Relaxed crystal structures

Ir3PtP2 (I41md), relaxed in r2SCAN:
{"group": "I4_1md", "cell": {"a": 7.878, "c": 11.166}, "sites": [["Pt", "4a", 0, 0, 0.0015], ["Pt", "4a", 0, 0, 0.25], ["Ir", "4a", 0, 0, 0.4982], ["Ir", "4a", 0, 0, 0.7498], ["Ir", "16c", 0.2509, 0.2478, -0.0001], ["P", "8b", 0, 0.2557, 0.1216], ["P", "8b", 0, 0.2447, 0.6274]]}

Ir3PtP2 (I41md), relaxed in PBEsol:
{"group": "I4_1md", "cell": {"a": 7.854, "c": 11.131}, "sites": [["Pt", "4a", 0, 0, 0.0015], ["Pt", "4a", 0, 0, 0.2498], ["Ir", "4a", 0, 0, 0.4979], ["Ir", "4a", 0, 0, 0.7498], ["Ir", "16c", 0.251, 0.2476, -0.0001], ["P", "8b", 0, 0.2554, 0.1218], ["P", "8b", 0, 0.2449, 0.6272]]}

RhIr3P2 (I41md), relaxed in r2SCAN:
{"group": "I4_1md", "cell": {"a": 7.831, "c": 11.077}, "sites": [["Rh", "4a", 0, 0, 0.0016], ["Rh", "4a", 0, 0, 0.25], ["Ir", "4a", 0, 0, 0.4994], ["Ir", "4a", 0, 0, 0.7508], ["Ir", "16c", 0.2506, 0.2487, 0.001], ["P", "8b", 0, 0.2508, 0.1255], ["P", "8b", 0, 0.2496, 0.6259]]}

Mo4P5 (I41md), relaxed in r2SCAN:
{"group": "I4_1md", "cell": {"a": 3.206, "c": 51.647}, "sites": [["Mo", "4a", 0, 0, 0.5185], ["Mo", "4a", 0, 0, 0.3213], ["Mo", "4a", 0, 0, 0.6261], ["Mo", "4a", 0, 0, 0.4289], ["P", "4a", 0, 0, -0.0031], ["P", "4a", 0, 0, 0.8034], ["P", "4a", 0, 0, 0.1076], ["P", "4a", 0, 0, 0.912], ["P", "4a", 0, 0, 0.2148]]}

WP (I41md), relaxed in r2SCAN:
{"group": "I4_1md", "cell": {"a": 3.161, "c": 59.022}, "sites": [["W", "4a", 0, 0, 0.5178], ["W", "4a", 0, 0, 0.8146], ["W", "4a", 0, 0, 0.3488], ["W", "4a", 0, 0, 0.6464], ["W", "4a", 0, 0, 0.4439], ["P", "4a", 0, 0, -0.0006], ["P", "4a", 0, 0, 0.299], ["P", "4a", 0, 0, 0.8645], ["P", "4a", 0, 0, 0.1627], ["P", "4a", 0, 0, 0.9622]]}

Rh2Ir2Pt4P3 (I41md), relaxed in r2SCAN:
{"group": "I4_1md", "cell": {"a": 3.921, "c": 41.886}, "sites": [["Pt", "4a", 0, 0, 0], ["Pt", "4a", 0, 0, 0.5013], ["Pt", "4a", 0, 0, 0.1979], ["Pt", "4a", 0, 0, 0.6994], ["Ir", "4a", 0, 0, 0.0669], ["Ir", "4a", 0, 0, 0.5676], ["Rh", "4a", 0, 0, 0.1323], ["Rh", "4a", 0, 0, 0.6331], ["P", "4a", 0, 0, 0.7853], ["P", "4a", 0, 0, 0.3497], ["P", "4a", 0, 0, 0.9146]]}

Rh2Pt6P3 (I41md), relaxed in r2SCAN:
{"group": "I4_1md", "cell": {"a": 3.938, "c": 42.467}, "sites": [["Pt", "4a", 0, 0, 0], ["Pt", "4a", 0, 0, 0.5011], ["Pt", "4a", 0, 0, 0.198], ["Pt", "4a", 0, 0, 0.6996], ["Pt", "4a", 0, 0, 0.0672], ["Pt", "4a", 0, 0, 0.5683], ["Rh", "4a", 0, 0, 0.133], ["Rh", "4a", 0, 0, 0.6339], ["P", "4a", 0, 0, 0.7812], ["P", "4a", 0, 0, 0.3539], ["P", "4a", 0, 0, 0.9162]]}

Ir3Pt5P3 (I41md), relaxed in r2SCAN:
{"group": "I4_1md", "cell": {"a": 3.932, "c": 42.301}, "sites": [["Pt", "4a", 0, 0, 0], ["Pt", "4a", 0, 0, 0.5017], ["Pt", "4a", 0, 0, 0.1986], ["Pt", "4a", 0, 0, 0.6996], ["Ir", "4a", 0, 0, 0.0663], ["Ir", "4a", 0, 0, 0.5673], ["Pt", "4a", 0, 0, 0.1321], ["Ir", "4a", 0, 0, 0.6332], ["P", "4a", 0, 0, 0.7847], ["P", "4a", 0, 0, 0.348], ["P", "4a", 0, 0, 0.9167]]}

Ir3Pt5P3 (I41md), relaxed in PBEsol:
{"group": "I4_1md", "cell": {"a": 3.919, "c": 42.04}, "sites": [["Pt", "4a", 0, 0, 0], ["Pt", "4a", 0, 0, 0.5015], ["Pt", "4a", 0, 0, 0.199], ["Pt", "4a", 0, 0, 0.7], ["Ir", "4a", 0, 0, 0.0665], ["Ir", "4a", 0, 0, 0.5673], ["Pt", "4a", 0, 0, 0.1325], ["Ir", "4a", 0, 0, 0.6334], ["P", "4a", 0, 0, 0.7846], ["P", "4a", 0, 0, 0.3482], ["P", "4a", 0, 0, 0.917]]}

Ni3Pt5P3 (I41md), relaxed in r2SCAN:
{"group": "I4_1md", "cell": {"a": 3.879, "c": 40.767}, "sites": [["Pt", "4a", 0, 0, 0], ["Pt", "4a", 0, 0, 0.5015], ["Pt", "4a", 0, 0, 0.1965], ["Pt", "4a", 0, 0, 0.6959], ["Ni", "4a", 0, 0, 0.0647], ["Ni", "4a", 0, 0, 0.566], ["Pt", "4a", 0, 0, 0.1283], ["Ni", "4a", 0, 0, 0.6282], ["P", "4a", 0, 0, 0.7853], ["P", "4a", 0, 0, 0.3442], ["P", "4a", 0, 0, 0.9123]]}

Ir3Pt5P3 (Pmmm), relaxed in r2SCAN:
{"group": "Pmmm", "cell": {"a": 3.913, "b": 3.945, "c": 21.181}, "sites": [["P", "1e", 0, 0.5, 0], ["Pt", "2q", 0, 0, 0.0667], ["Ir", "2t", 0.5, 0.5, 0.066], ["P", "2s", 0.5, 0, 0.1369], ["Ir", "2q", 0, 0, 0.1992], ["Ir", "2t", 0.5, 0.5, 0.1976], ["P", "2r", 0, 0.5, 0.2631], ["Pt", "2q", 0, 0, 0.3318], ["Pt", "2t", 0.5, 0.5, 0.3286], ["Pt", "2r", 0, 0.5, 0.4319], ["Pt", "2s", 0.5, 0, 0.4335], ["P", "1c", 0, 0, 0.5]]}

Ir3Pt5P3 (R3m), relaxed in r2SCAN:
{"group": "R3m", "cell": {"a": 7.911, "c": 9.332}, "sites": [["Pt", "3a", 0, 0, 0.23], ["Pt", "9b", 0.8371, 0.1629, 0.9229], ["Pt", "3a", 0, 0, 0.7571], ["Ir", "9b", 0.1701, 0.8299, 0.0811], ["P", "9b", 0.1621, 0.8379, 0.3313]]}
